Relaxed structures from a DFT study of these cases:
- RuO4 adsorbed on a full inhibitor layer of butyltrihydroxysilane (bound by Si(nBu)(OH)3 → SiC4H11O3* + H*; 2.8 per nm²) on methylated amorphous SiO2 (a model of SiOCH), with 2.8 Si-CH3 and 1.4 OH per nm²
- the reaction [C4H10O3Si]H* + RuO4 → [C4H10O3Si]ORuO2(OH)* at a full inhibitor layer of butyltrihydroxysilane (bound by Si(nBu)(OH)3 → SiC4H11O3* + H*; 2.8 per nm²) on methylated amorphous SiO2 (a model of SiOCH), with 2.8 Si-CH3 and 1.4 OH per nm²
- the reaction C-H* + RuO4 → C-(RuO4·H)* at a full inhibitor layer of butyltrihydroxysilane (bound by Si(nBu)(OH)3 → SiC4H11O3* + H*; 2.8 per nm²) on methylated amorphous SiO2 (a model of SiOCH), with 2.8 Si-CH3 and 1.4 OH per nm²
- RuO4 adsorbed on a full inhibitor layer of butyltrihydroxysilane (bound by Si(nBu)(OH)3 → SiC4H11O3* + H*; 2.8 per nm²), less one molecule per cell, on methylated amorphous SiO2 (a model of SiOCH), with 2.8 Si-CH3 and 1.4 OH per nm²
- the reaction C-H* + RuO4 → C-(RuO4·H)* at a full inhibitor layer of butyltrihydroxysilane (bound by Si(nBu)(OH)3 → SiC4H11O3* + H*; 2.8 per nm²), less one molecule per cell, on methylated amorphous SiO2 (a model of SiOCH), with 2.8 Si-CH3 and 1.4 OH per nm²
- the reaction [C4H10O3Si]H* + RuO4 → [C4H10O3Si]RuO3(OH)* at a full inhibitor layer of butyltrihydroxysilane (bound by Si(nBu)(OH)3 → SiC4H11O3* + H*; 2.8 per nm²), less one molecule per cell, on methylated amorphous SiO2 (a model of SiOCH), with 2.8 Si-CH3 and 1.4 OH per nm²

They can include metastable forms and reference structures, such as a clean host or a free molecule. Learned potentials proposed many of the starting structures, and made any amorphous part.

A slab (C20H68O68Si33), relaxed in r2SCAN+rVV10 with the first 34 atoms held:
189
Lattice="12.0481 0 0 -0.1842 12.0409 0 0 0 30" pbc="T T F"
H 6.495 8.504 6
H 1.397 2.37 6.221
H 5.891 4.253 6.189
H 11.44 11.547 6.236
O 0.269 11.591 6.618
O 0.771 2.226 6.933
O 8.161 3.645 7.092
H 10.633 4.226 7.212
Si 6.606 3.958 7.436
Si 6.571 8.685 7.449
Si 0.771 0.764 7.654
O 7.192 10.182 7.744
H 2.94 4.14 7.884
Si 9.444 3.98 8.027
O 5.941 2.668 8.148
O 7.549 7.546 8.092
O 5.076 8.57 8.086
O 2.237 0.405 8.21
O 6.488 5.182 8.481
O 9.145 0.083 8.704
O 11.695 0.874 8.784
O 9.067 5.368 8.81
O 3.884 10.753 8.875
O 9.703 2.679 8.951
Si 7.654 6.183 8.968
Si 7.948 10.878 9.001
Si 3.326 0.06 9.346
Si 10.2 1.178 9.301
Si 4.285 9.267 9.312
O 8.806 9.659 9.647
O 2.968 8.441 9.835
O 6.863 11.426 10.101
O 5.329 9.28 10.562
O 2.308 11.819 10.685
Si 2.958 4.275 9.352
O 4.459 1.164 9.648
Si 5.329 2.517 9.632
O 2.907 5.861 9.56
O 4.348 3.74 9.992
O 1.765 3.514 10.158
O 7.334 6.468 10.522
Si 2.887 7.044 10.632
O 6.561 2.607 10.664
O 10.243 1.029 10.91
Si 9.216 9.506 11.221
O 10.75 9.899 11.448
O 1.516 6.951 11.459
O 11.682 3.108 11.575
O 4.223 7.028 11.564
Si 1.236 3.249 11.677
O 9.022 3.2 11.715
Si 7.111 11.558 11.709
O 9.029 7.99 11.784
Si 10.357 2.281 11.94
Si 7.555 2.538 11.926
Si 5.04 8.401 11.92
Si 7.707 7.066 11.971
Si 1.957 0.235 12.139
O 8.246 10.475 12.086
O 7.82 0.973 12.192
O 1.912 1.874 12.258
H 10.878 6.749 12.404
O 0.279 11.723 12.363
O 6.471 7.962 12.532
O 1.55 4.561 12.601
O 5.817 11.347 12.642
O 11.396 5.991 12.697
Si 0.965 6.087 12.718
Si 11.509 10.401 12.795
H 4.087 4.098 12.895
O 4.098 9.236 12.901
H 7.611 5.066 13.046
O 8.085 5.917 13.049
O 6.937 3.315 13.2
O 2.689 11.525 13.23
O 0.362 9.149 13.277
O 10.411 1.744 13.465
C 4.393 4.169 13.94
Si 3.417 10.264 13.947
O 1.475 6.889 14.048
O 10.496 10.735 14.011
H 10.127 11.626 14.003
O 5.295 1.423 14.053
H 4.766 5.186 14.099
Si 5.669 11.938 14.187
Si 5.727 2.977 14.29
H 9.039 5.635 14.549
Si 1.131 8.42 14.507
H 3.52 4.037 14.578
O 11.68 3.699 14.787
O 2.437 9.324 14.819
H 8.111 0.571 14.907
Si 10.8 2.331 14.941
H 11.173 4.523 14.896
O 4.553 10.961 14.86
H 7.686 10.86 15.074
C 7.209 11.837 15.182
H 7.59 7.934 15.32
O 9.384 5.363 15.424
H 1.268 3.948 15.547
O 11.649 1.178 15.639
O 6.381 3.149 15.75
H 9.179 3.599 15.715
O 9.44 2.654 15.775
O 0.222 8.424 15.835
H 6.612 6.599 15.945
O 1.978 4.049 16.212
C 7.421 7.294 16.189
H 6.963 11.976 16.239
H 0.442 10.427 16.361
H 4.063 6.704 16.612
H 5.135 9.119 16.597
O 0.925 11.239 16.552
Si 8.94 6.376 16.669
H 1.857 2.232 16.846
O 0.383 6.037 16.941
Si 0.327 0.556 16.979
H 4.567 1.072 16.97
O 10.159 7.399 16.984
H 2.63 7.623 16.986
H 7.08 7.928 17.009
H 8.366 2.161 17.112
Si 11.774 7.511 17.118
H 3.634 9.819 17.182
H 9.221 11.8 17.188
Si 6.248 2.839 17.358
C 3.455 7.07 17.448
O 1.456 1.622 17.489
Si 1.512 4.988 17.484
C 4.559 9.334 17.5
H 10.244 10.445 17.585
C 4.827 1.746 17.796
O 7.675 2.144 17.8
H 3.952 2.391 17.939
O 8.654 5.427 17.957
H 7.344 10.23 17.986
C 9.838 11.381 17.991
O 6.039 4.253 18.137
H 6.817 4.832 18.125
H 5.124 10.053 18.094
C 11.152 0.314 18.336
C 2.918 5.888 18.259
C 4.26 8.065 18.278
H 0.91 3.066 18.459
H 3.728 5.197 18.516
H 10.731 1.283 18.634
O 0.778 4.023 18.594
H 5.184 7.59 18.629
H 8.462 9.027 18.623
C 0.209 8.37 18.668
H 1.276 8.602 18.679
H 3.226 11.644 18.692
H 11.716 9.312 18.776
H 5.878 0.209 18.892
C 7.943 9.96 18.859
C 5.064 0.921 19.071
H 8.511 3.019 19.152
H 2.523 6.251 19.218
H 3.69 8.315 19.181
C 8.947 11.055 19.184
H 11.519 11.992 19.213
H 11.479 4.845 19.308
C 3.82 0.171 19.534
Si 9.252 5.136 19.496
H -0.03 7.74 19.526
H 8.43 11.967 19.501
O 10.824 5.524 19.562
H 7.259 9.767 19.688
H 3.048 0.897 19.807
O 9.022 3.557 19.783
H 5.415 1.572 19.882
H 6.384 6.186 19.852
H 9.574 10.744 20.027
H 8.613 7.285 20.416
H 4.661 10.525 20.437
C 8.384 6.247 20.692
C 3.919 11.282 20.706
C 6.872 6.06 20.825
H 4.214 6.842 21.039
H 3.017 10.759 21.031
H 6.654 5.029 21.127
H 6.393 8.053 21.467
H 4.31 11.834 21.564
H 8.861 6.096 21.668
C 6.228 7.026 21.814
C 4.738 6.772 21.994
H 4.558 5.771 22.394
H 4.285 7.492 22.678
H 6.74 6.946 22.78

A slab (C20H68O68Si33), relaxed in r2SCAN+rVV10 with the first 34 atoms held:
189
Lattice="12.0481 0 0 -0.1842 12.0409 0 0 0 30" pbc="T T F"
H 6.495 8.504 6
H 1.397 2.37 6.221
H 5.891 4.253 6.189
H 11.44 11.547 6.236
O 0.269 11.591 6.618
O 0.771 2.226 6.933
O 8.161 3.645 7.092
H 10.633 4.226 7.212
Si 6.606 3.958 7.436
Si 6.571 8.685 7.449
Si 0.771 0.764 7.654
O 7.192 10.182 7.744
H 2.94 4.14 7.884
Si 9.444 3.98 8.027
O 5.941 2.668 8.148
O 7.549 7.546 8.092
O 5.076 8.57 8.086
O 2.237 0.405 8.21
O 6.488 5.182 8.481
O 9.145 0.083 8.704
O 11.695 0.874 8.784
O 9.067 5.368 8.81
O 3.884 10.753 8.875
O 9.703 2.679 8.951
Si 7.654 6.183 8.968
Si 7.948 10.878 9.001
Si 3.326 0.06 9.346
Si 10.2 1.178 9.301
Si 4.285 9.267 9.312
O 8.806 9.659 9.647
O 2.968 8.441 9.835
O 6.863 11.426 10.101
O 5.329 9.28 10.562
O 2.308 11.819 10.685
Si 2.958 4.275 9.352
O 4.46 1.164 9.648
Si 5.329 2.517 9.632
O 2.909 5.862 9.559
O 4.348 3.74 9.992
O 1.765 3.516 10.159
O 7.334 6.467 10.523
Si 2.887 7.044 10.632
O 6.561 2.607 10.666
O 10.242 1.028 10.91
Si 9.216 9.506 11.221
O 10.75 9.899 11.447
O 1.515 6.95 11.458
O 11.681 3.109 11.575
O 4.222 7.028 11.564
Si 1.235 3.25 11.677
O 9.022 3.2 11.714
Si 7.11 11.557 11.71
O 9.028 7.99 11.784
Si 10.357 2.281 11.939
Si 7.555 2.538 11.927
Si 5.04 8.401 11.92
Si 7.706 7.066 11.971
Si 1.956 0.236 12.138
O 8.246 10.475 12.085
O 7.821 0.972 12.191
O 1.911 1.874 12.258
H 10.877 6.751 12.406
O 0.279 11.723 12.363
O 6.471 7.962 12.532
O 1.547 4.561 12.603
O 5.816 11.347 12.643
O 11.395 5.993 12.699
Si 0.965 6.088 12.718
Si 11.509 10.4 12.795
H 4.093 4.085 12.869
O 4.098 9.237 12.901
H 7.612 5.066 13.047
O 8.085 5.918 13.05
O 6.939 3.314 13.203
O 2.689 11.527 13.231
O 0.364 9.148 13.275
O 10.414 1.743 13.463
C 4.386 4.162 13.917
Si 3.417 10.265 13.947
O 1.477 6.889 14.047
O 10.497 10.733 14.011
H 10.134 11.626 14.009
O 5.298 1.423 14.059
H 4.752 5.183 14.074
Si 5.671 11.937 14.188
Si 5.723 2.98 14.287
H 3.508 4.028 14.545
Si 1.132 8.42 14.506
H 9.037 5.635 14.556
O 11.679 3.693 14.796
O 2.436 9.326 14.818
H 8.111 0.568 14.913
Si 10.79 2.329 14.942
H 11.178 4.519 14.91
O 4.553 10.961 14.859
H 7.69 10.856 15.067
C 7.211 11.831 15.183
H 7.589 7.92 15.316
O 9.378 5.36 15.432
H 1.274 3.943 15.545
O 11.624 1.17 15.648
H 9.173 3.609 15.705
O 9.424 2.661 15.761
O 6.363 3.17 15.751
O 0.222 8.421 15.834
H 6.606 6.604 15.974
O 1.986 4.045 16.206
C 7.422 7.297 16.198
H 6.965 11.961 16.241
H 0.423 10.422 16.36
H 4.064 6.721 16.599
H 5.14 9.132 16.596
O 0.905 11.234 16.555
Si 8.939 6.376 16.677
H 1.851 2.215 16.842
O 0.388 6.032 16.935
Si 0.308 0.55 16.985
H 4.565 1.074 16.971
O 10.163 7.395 16.985
H 2.627 7.633 16.979
H 7.096 7.948 17.01
H 8.356 2.166 17.092
Si 11.778 7.505 17.116
H 3.637 9.831 17.175
H 9.206 11.782 17.213
Si 6.24 2.846 17.358
C 3.456 7.081 17.438
O 1.441 1.617 17.488
Si 1.523 4.987 17.477
C 4.561 9.345 17.497
H 10.238 10.434 17.612
C 4.821 1.751 17.795
O 7.668 2.144 17.785
H 3.944 2.394 17.935
O 8.654 5.432 17.968
H 7.349 10.189 18.029
C 9.829 11.37 18.015
H 6.814 4.833 18.146
H 5.123 10.063 18.095
O 6.038 4.253 18.151
C 2.926 5.894 18.247
C 11.14 0.311 18.348
C 4.258 8.075 18.271
H 0.917 3.065 18.451
H 3.741 5.207 18.5
H 10.716 1.28 18.643
O 0.799 4.023 18.594
H 5.181 7.6 18.624
C 0.214 8.362 18.668
H 1.272 8.632 18.664
H 8.48 9.004 18.68
H 3.225 11.648 18.701
H 11.689 9.283 18.797
H 5.876 0.22 18.895
C 7.953 9.936 18.904
C 5.061 0.931 19.073
H 8.526 3.003 19.127
H 2.534 6.253 19.209
H 3.685 8.324 19.173
C 8.946 11.046 19.214
H 11.513 11.996 19.225
H 11.499 4.835 19.299
C 3.819 0.179 19.54
Si 9.27 5.115 19.495
H 0.01 7.715 19.522
H 8.421 11.955 19.525
O 10.839 5.511 19.555
H 7.271 9.747 19.736
H 3.046 0.904 19.813
O 9.054 3.529 19.754
H 5.41 1.586 19.881
H 6.426 6.279 19.853
H 9.579 10.75 20.058
H 4.666 10.539 20.445
H 8.675 7.237 20.506
C 8.409 6.194 20.724
C 3.924 11.295 20.715
C 6.889 6.048 20.819
H 6.63 5.004 21.026
H 3.024 10.772 21.046
H 4.26 6.945 21.056
H 6.483 7.992 21.64
H 4.319 11.851 21.568
H 8.861 5.977 21.699
C 6.263 6.945 21.882
C 4.759 6.745 22.006
H 4.524 5.715 22.288
H 6.746 6.748 22.845
H 4.324 7.405 22.758

A slab (C20H68O68Si33), relaxed in r2SCAN+rVV10 with the first 34 atoms held:
189
Lattice="12.0481 0 0 -0.1842 12.0409 0 0 0 30" pbc="T T F"
H 6.495 8.504 6
H 1.397 2.37 6.221
H 5.891 4.253 6.189
H 11.44 11.547 6.236
O 0.269 11.591 6.618
O 0.771 2.226 6.933
O 8.161 3.645 7.092
H 10.633 4.226 7.212
Si 6.606 3.958 7.436
Si 6.571 8.685 7.449
Si 0.771 0.764 7.654
O 7.192 10.182 7.744
H 2.94 4.14 7.884
Si 9.444 3.98 8.027
O 5.941 2.668 8.148
O 7.549 7.546 8.092
O 5.076 8.57 8.086
O 2.237 0.405 8.21
O 6.488 5.182 8.481
O 9.145 0.083 8.704
O 11.695 0.874 8.784
O 9.067 5.368 8.81
O 3.884 10.753 8.875
O 9.703 2.679 8.951
Si 7.654 6.183 8.968
Si 7.948 10.878 9.001
Si 3.326 0.06 9.346
Si 10.2 1.178 9.301
Si 4.285 9.267 9.312
O 8.806 9.659 9.647
O 2.968 8.441 9.835
O 6.863 11.426 10.101
O 5.329 9.28 10.562
O 2.308 11.819 10.685
Si 2.956 4.274 9.352
O 4.46 1.164 9.648
Si 5.328 2.517 9.632
O 2.909 5.861 9.558
O 4.345 3.738 9.993
O 1.762 3.517 10.159
O 7.332 6.471 10.521
Si 2.888 7.044 10.631
O 6.56 2.609 10.664
O 10.239 1.028 10.91
Si 9.218 9.508 11.221
O 10.752 9.9 11.449
O 1.516 6.948 11.456
O 11.68 3.103 11.579
O 4.223 7.028 11.563
Si 1.234 3.249 11.678
O 9.018 3.199 11.719
Si 7.11 11.557 11.709
O 9.027 7.993 11.785
Si 10.352 2.279 11.942
Si 7.549 2.539 11.929
Si 5.038 8.402 11.92
Si 7.703 7.07 11.968
Si 1.962 0.237 12.14
O 8.251 10.479 12.084
O 7.813 0.973 12.193
O 1.915 1.875 12.258
H 10.881 6.752 12.412
O 0.283 11.727 12.363
O 6.469 7.966 12.532
O 1.547 4.561 12.603
O 5.817 11.338 12.641
O 11.399 5.994 12.707
Si 0.969 6.089 12.72
Si 11.517 10.402 12.793
H 4.063 4.065 12.908
O 4.092 9.234 12.902
H 7.602 5.067 13.042
O 8.079 5.918 13.043
O 6.925 3.316 13.2
O 2.694 11.528 13.235
O 0.378 9.152 13.265
O 10.404 1.741 13.468
C 4.369 4.138 13.953
O 1.486 6.892 14.046
Si 3.42 10.264 13.952
O 10.512 10.735 14.016
H 10.153 11.63 14.018
O 5.302 1.408 14.059
H 4.719 5.162 14.116
Si 5.68 11.925 14.188
Si 5.721 2.965 14.294
H 8.992 5.684 14.548
Si 1.137 8.424 14.503
H 3.498 3.985 14.588
O 11.647 3.72 14.767
O 2.439 9.329 14.827
H 8.116 0.58 14.897
Si 10.752 2.362 14.941
H 11.153 4.552 14.864
O 4.564 10.95 14.864
H 7.73 10.86 15.01
C 7.235 11.823 15.161
H 7.593 7.982 15.251
O 9.332 5.419 15.427
H 1.21 3.954 15.542
O 11.566 1.218 15.691
O 9.382 2.724 15.734
H 9.144 3.676 15.675
O 6.375 3.136 15.752
O 0.208 8.424 15.816
H 6.552 6.782 16.03
O 1.909 4.043 16.219
C 7.424 7.425 16.177
H 7.009 11.919 16.225
H 0.311 10.453 16.329
H 5.048 8.98 16.501
O 0.822 11.241 16.546
H 3.965 6.59 16.591
Si 8.904 6.45 16.662
H 1.79 2.27 16.826
O 0.332 6.051 16.95
Si 0.281 0.578 17
O 10.136 7.452 16.983
H 2.607 7.591 17.036
H 7.178 8.149 16.956
H 8.386 2.286 17.144
Si 11.752 7.539 17.112
H 4.956 0.828 17.256
H 3.696 9.765 17.296
H 9.307 0.026 17.38
Si 6.251 2.895 17.371
O 1.456 1.614 17.465
Si 1.429 4.973 17.494
C 3.419 6.987 17.457
C 4.614 9.201 17.477
H 3.929 2.194 17.616
O 7.702 2.272 17.841
H 9.997 10.604 17.771
C 4.898 1.746 17.857
O 8.594 5.507 17.949
H 5.308 9.85 18.011
O 5.987 4.336 18.084
H 6.76 4.921 18.074
C 4.322 7.925 18.249
C 9.729 11.595 18.162
C 2.849 5.833 18.285
C 11.164 0.398 18.419
H 6.974 11.208 18.427
H 0.833 3.061 18.483
H 3.641 5.123 18.546
H 5.249 7.403 18.515
O 0.641 4.011 18.569
C 0.194 8.422 18.646
H 10.857 1.4 18.746
H 1.261 8.653 18.657
H 11.702 9.368 18.725
H 7.796 9.675 18.737
C 7.591 10.668 19.149
H 3.827 11.512 19.121
H 8.435 3.163 19.222
H 2.466 6.22 19.24
H 3.835 8.173 19.2
H 11.37 4.905 19.331
H 11.548 12.019 19.259
C 4.948 1.388 19.351
C 8.879 11.428 19.416
H 2.903 0.758 19.534
Si 9.162 5.284 19.511
H -0.053 7.815 19.518
H 5.943 1.003 19.604
O 10.749 5.616 19.575
C 3.898 0.358 19.754
H 8.83 0.38 19.816
H 4.817 2.297 19.949
O 8.861 3.736 19.885
H 6.278 5.997 19.98
H 8.393 7.489 20.144
H 6.997 10.535 20.056
H 9.469 10.914 20.183
C 8.301 6.498 20.611
C 6.83 6.191 20.906
H 6.127 8.215 21.042
H 4.115 6.679 21.14
C 3.815 12.006 21.221
H 4.798 11.586 21.447
H 6.766 5.261 21.48
H 3.065 11.26 21.489
H 8.861 6.567 21.55
C 6.12 7.309 21.662
H 3.855 0.831 21.872
C 4.689 6.944 22.031
H 4.176 7.769 22.528
H 6.689 7.555 22.566
H 4.667 6.083 22.702

A slab (C20H68O72RuSi33), relaxed in r2SCAN+rVV10 with the first 34 atoms held:
194
Lattice="12.0481 0 0 -0.1842 12.0409 0 0 0 30" pbc="T T F"
H 6.495 8.504 6
H 1.397 2.37 6.221
H 5.891 4.253 6.189
H 11.44 11.547 6.236
O 0.269 11.591 6.618
O 0.771 2.226 6.933
O 8.161 3.645 7.092
H 10.633 4.226 7.212
Si 6.606 3.958 7.436
Si 6.571 8.685 7.449
Si 0.771 0.764 7.654
O 7.192 10.182 7.744
H 2.94 4.14 7.884
Si 9.444 3.98 8.027
O 5.941 2.668 8.148
O 7.549 7.546 8.092
O 5.076 8.57 8.086
O 2.237 0.405 8.21
O 6.488 5.182 8.481
O 9.145 0.083 8.704
O 11.695 0.874 8.784
O 9.067 5.368 8.81
O 3.884 10.753 8.875
O 9.703 2.679 8.951
Si 7.654 6.183 8.968
Si 7.948 10.878 9.001
Si 3.326 0.06 9.346
Si 10.2 1.178 9.301
Si 4.285 9.267 9.312
O 8.806 9.659 9.647
O 2.968 8.441 9.835
O 6.863 11.426 10.101
O 5.329 9.28 10.562
O 2.308 11.819 10.685
Si 2.952 4.273 9.353
O 4.46 1.164 9.647
Si 5.328 2.518 9.632
O 2.901 5.861 9.565
O 4.341 3.737 9.993
O 1.753 3.519 10.159
O 7.325 6.479 10.517
Si 2.882 7.047 10.634
O 6.565 2.614 10.658
O 10.243 1.029 10.91
Si 9.224 9.508 11.221
O 10.759 9.898 11.45
O 1.505 6.95 11.461
O 11.682 3.106 11.605
O 4.214 7.033 11.57
Si 1.241 3.249 11.684
O 9.019 3.197 11.728
Si 7.115 11.555 11.709
O 9.024 7.994 11.788
Si 7.544 2.541 11.931
Si 5.031 8.409 11.924
Si 10.352 2.271 11.95
Si 7.695 7.078 11.964
Si 1.972 0.242 12.142
O 8.265 10.487 12.082
O 7.808 0.975 12.191
O 1.93 1.88 12.255
O 0.289 11.738 12.354
O 6.464 7.972 12.533
O 1.575 4.565 12.602
H 10.857 6.678 12.58
O 5.829 11.319 12.644
Si 1.007 6.093 12.742
O 11.432 5.934 12.793
Si 11.532 10.409 12.786
O 4.082 9.238 12.903
H 4.051 4.134 12.96
H 7.575 5.062 13.003
O 8.061 5.908 13.024
O 6.903 3.322 13.193
O 0.41 9.164 13.245
O 2.702 11.535 13.238
O 10.394 1.732 13.475
O 5.282 1.401 14.004
C 4.358 4.145 14.006
Si 3.431 10.277 13.961
O 10.541 10.743 14.021
H 10.177 11.636 14.022
O 1.511 6.917 14.057
H 11.261 4.524 14.211
H 4.717 5.154 14.232
Si 5.686 11.933 14.183
Si 5.705 2.949 14.291
Si 1.155 8.453 14.502
H 3.485 3.962 14.634
H 8.67 5.643 14.641
O 11.65 3.763 14.672
O 2.449 9.354 14.847
H 8.097 0.645 14.924
Si 10.751 2.421 14.924
O 4.582 10.95 14.867
H 7.759 10.918 15.009
C 7.236 11.865 15.166
H 7.332 8 15.287
O 8.91 5.367 15.547
H 1.088 4.084 15.612
O 11.61 1.35 15.723
O 9.38 2.783 15.703
O 6.361 3.055 15.749
H 9.12 3.74 15.67
O 0.196 8.484 15.791
H 6.992 11.937 16.229
O 1.802 4.173 16.274
H 6.321 6.967 16.307
C 7.237 7.563 16.284
H 0.309 10.62 16.277
O 0.84 11.366 16.574
Si 8.705 6.537 16.696
H 3.863 6.848 16.651
O 10.024 7.481 16.713
H 4.952 9.288 16.803
H 1.765 2.432 16.904
Si 0.307 0.708 17.045
Si 11.603 7.625 17.026
H 7.118 8.383 16.994
H 8.408 2.37 17.125
O 0.289 6.199 17.072
H 2.518 7.771 17.295
H 9.284 0.258 17.448
Si 6.268 2.941 17.38
H 5.066 0.819 17.514
O 1.48 1.737 17.524
Si 1.391 5.104 17.571
C 3.365 7.14 17.585
H 3.967 2.166 17.666
H 3.568 9.904 17.691
H 9.928 10.79 17.741
O 7.749 2.387 17.846
C 4.517 9.372 17.8
C 4.952 1.806 17.981
O 5.989 4.424 17.991
H 6.762 5.001 18.072
O 8.521 5.756 18.105
C 9.71 11.77 18.188
C 2.862 5.898 18.326
H 3.671 5.169 18.448
C 4.296 8.005 18.428
H 11.662 9.698 18.379
H 5.182 9.99 18.405
C 11.18 0.516 18.453
H 6.947 11.455 18.531
H 5.249 7.483 18.583
C 11.745 8.625 18.6
H 0.77 3.235 18.657
O 0.571 4.184 18.663
H 7.728 9.885 18.748
H 10.91 1.517 18.814
H 8.608 3.212 19.12
O 0.954 8.404 19.223
H 10.892 8.372 19.238
C 7.572 10.866 19.208
H 11.74 0.053 19.278
H 2.561 6.185 19.342
H 11.378 5.175 19.425
H 3.855 8.122 19.424
C 4.985 1.667 19.513
C 8.894 11.571 19.46
Si 9.165 5.359 19.592
H 3.934 11.743 19.593
H 2.954 0.999 19.738
O 9.16 3.748 19.723
O 10.724 5.867 19.663
H 5.985 1.349 19.834
H 8.895 0.511 19.912
H 4.821 2.65 19.97
C 3.954 0.682 20.054
H 7.008 10.713 20.13
H 6.213 5.662 20.159
H 9.494 11.007 20.184
H 8.105 7.296 20.641
H 11.37 7.187 20.77
C 8.182 6.229 20.889
C 6.786 5.625 21.092
Ru 1.138 8.753 21.074
O 0.934 10.416 21.198
H 6.89 4.561 21.333
H 4.052 5.552 21.501
O 11.625 7.81 21.488
C 4.014 0.561 21.57
O 2.405 7.831 21.683
H 8.745 6.183 21.829
H 4.999 0.217 21.897
H 5.781 7.347 21.902
H 3.085 11.9 21.944
H 3.83 1.528 22.046
C 5.966 6.304 22.183
C 4.644 5.588 22.419
H 4.814 4.559 22.747
H 6.549 6.332 23.11
H 4.04 6.09 23.175

A slab (C20H68O68Si33), relaxed in r2SCAN+rVV10 with the first 34 atoms held:
189
Lattice="12.0481 0 0 -0.1842 12.0409 0 0 0 30" pbc="T T F"
H 6.495 8.504 6
H 1.397 2.37 6.221
H 5.891 4.253 6.189
H 11.44 11.547 6.236
O 0.269 11.591 6.618
O 0.771 2.226 6.933
O 8.161 3.645 7.092
H 10.633 4.226 7.212
Si 6.606 3.958 7.436
Si 6.571 8.685 7.449
Si 0.771 0.764 7.654
O 7.192 10.182 7.744
H 2.94 4.14 7.884
Si 9.444 3.98 8.027
O 5.941 2.668 8.148
O 7.549 7.546 8.092
O 5.076 8.57 8.086
O 2.237 0.405 8.21
O 6.488 5.182 8.481
O 9.145 0.083 8.704
O 11.695 0.874 8.784
O 9.067 5.368 8.81
O 3.884 10.753 8.875
O 9.703 2.679 8.951
Si 7.654 6.183 8.968
Si 7.948 10.878 9.001
Si 3.326 0.06 9.346
Si 10.2 1.178 9.301
Si 4.285 9.267 9.312
O 8.806 9.659 9.647
O 2.968 8.441 9.835
O 6.863 11.426 10.101
O 5.329 9.28 10.562
O 2.308 11.819 10.685
Si 2.981 4.281 9.349
O 2.952 5.872 9.527
Si 5.342 2.511 9.637
O 4.462 1.162 9.652
O 4.363 3.737 9.996
O 1.783 3.552 10.171
O 7.34 6.465 10.528
Si 2.899 7.035 10.618
O 6.578 2.589 10.67
O 10.239 1.024 10.905
Si 9.219 9.502 11.216
O 1.528 6.91 11.435
O 10.755 9.9 11.418
O 11.674 3.129 11.519
O 4.233 7.019 11.555
Si 1.224 3.266 11.673
Si 7.108 11.546 11.712
O 9.027 3.179 11.759
O 9.027 7.992 11.786
Si 10.379 2.275 11.934
Si 7.555 2.523 11.95
Si 5.035 8.397 11.917
Si 7.706 7.066 11.98
Si 1.955 0.246 12.132
O 8.251 10.47 12.08
O 7.809 0.955 12.219
O 1.892 1.881 12.245
H 10.898 6.798 12.412
O 0.294 11.705 12.363
O 6.467 7.971 12.535
O 1.516 4.551 12.641
O 11.405 6.037 12.716
Si 0.973 6.095 12.726
O 5.818 11.312 12.653
Si 11.501 10.393 12.774
H 4.008 3.77 12.911
O 4.052 9.209 12.894
H 7.641 5.076 13.089
O 8.085 5.942 13.083
O 6.91 3.303 13.208
O 0.352 9.136 13.247
O 2.715 11.566 13.231
O 10.541 1.686 13.42
C 4.303 3.945 13.947
Si 3.412 10.274 13.923
H 10.045 11.575 13.932
H 4.552 5.007 14.034
O 1.536 6.925 14.022
O 10.477 10.715 13.98
O 5.462 1.334 14.233
Si 5.746 11.821 14.235
Si 5.764 2.928 14.344
Si 1.114 8.432 14.492
H 3.444 3.756 14.589
H 9.085 5.778 14.659
O 2.369 9.425 14.834
H 7.718 10.541 14.91
O 4.555 10.902 14.868
H 8.209 0.247 15.027
Si 10.728 2.214 14.954
O 11.371 3.713 14.974
H 10.749 4.458 15.153
C 7.282 11.506 15.178
O 9.251 2.135 15.549
H 0.933 3.99 15.534
O 9.504 5.584 15.518
H 7.552 7.963 15.484
O 11.807 1.212 15.616
O 6.394 3.274 15.786
O 0.202 8.375 15.797
O 1.733 4.106 16.098
H 6.628 6.657 16.236
H 1.392 10.894 16.162
H 7.049 11.481 16.246
H 8.895 2.331 16.445
C 7.447 7.364 16.392
H 3.973 6.707 16.451
H 5.122 9.065 16.551
H 1.815 2.399 16.75
Si 9.024 6.51 16.789
O 0.774 11.179 16.841
Si 0.416 0.655 17.005
H 2.609 7.644 17.001
O 0.274 6.105 17.097
O 10.165 7.596 17.175
Si 11.793 7.641 17.175
H 7.163 8.042 17.2
H 9.407 0.143 17.381
H 5.299 0.861 17.398
O 1.637 1.687 17.397
Si 6.387 3.023 17.395
Si 1.417 5.007 17.433
C 3.442 7.026 17.356
H 3.781 9.825 17.39
H 4.106 2.122 17.548
C 4.681 9.223 17.536
O 7.892 2.451 17.752
C 5.094 1.814 17.905
H 10.132 10.774 17.87
O 8.829 5.527 18.091
C 2.923 5.805 18.118
H 5.386 9.813 18.125
O 6.137 4.436 18.178
H 6.905 5.024 18.169
C 4.348 7.904 18.21
C 9.833 11.777 18.194
H 3.728 5.075 18.255
C 11.25 0.622 18.399
H 5.258 7.345 18.445
H 0.988 3.083 18.482
H 7.047 11.433 18.511
H 10.929 1.652 18.606
H 8.312 2.817 18.557
O 0.74 4.02 18.576
H 1.409 8.713 18.642
C 0.334 8.528 18.67
H 11.894 9.5 18.749
H 7.89 9.908 18.792
H 2.631 6.112 19.132
H 3.856 8.092 19.172
C 7.686 10.895 19.216
H 11.797 0.299 19.296
C 5.052 1.596 19.423
H 11.598 4.897 19.425
H 4.229 11.589 19.351
H 3.102 0.701 19.46
C 8.977 11.664 19.452
Si 9.388 5.315 19.622
H 0.099 7.935 19.556
C 4.104 0.478 19.841
H 8.923 0.631 19.813
H 6.06 1.364 19.793
O 9.013 3.707 19.847
O 10.972 5.541 19.819
H 6.6 6.553 19.844
H 4.756 2.53 19.915
H 7.115 10.755 20.137
H 9.565 11.184 20.243
H 4.514 5.274 20.535
H 8.901 7.473 20.501
H 9.332 3.296 20.654
C 8.549 6.475 20.792
H 6.766 4.317 20.946
C 7.018 6.453 20.852
C 4.066 0.281 21.35
H 6.663 7.332 21.403
C 4.919 5.227 21.547
C 6.44 5.201 21.502
H 3.207 11.513 21.635
H 5.059 0.04 21.739
H 8.966 6.308 21.793
H 3.729 1.19 21.855
H 4.516 4.333 22.028
H 4.553 6.098 22.096
H 6.847 5.105 22.515
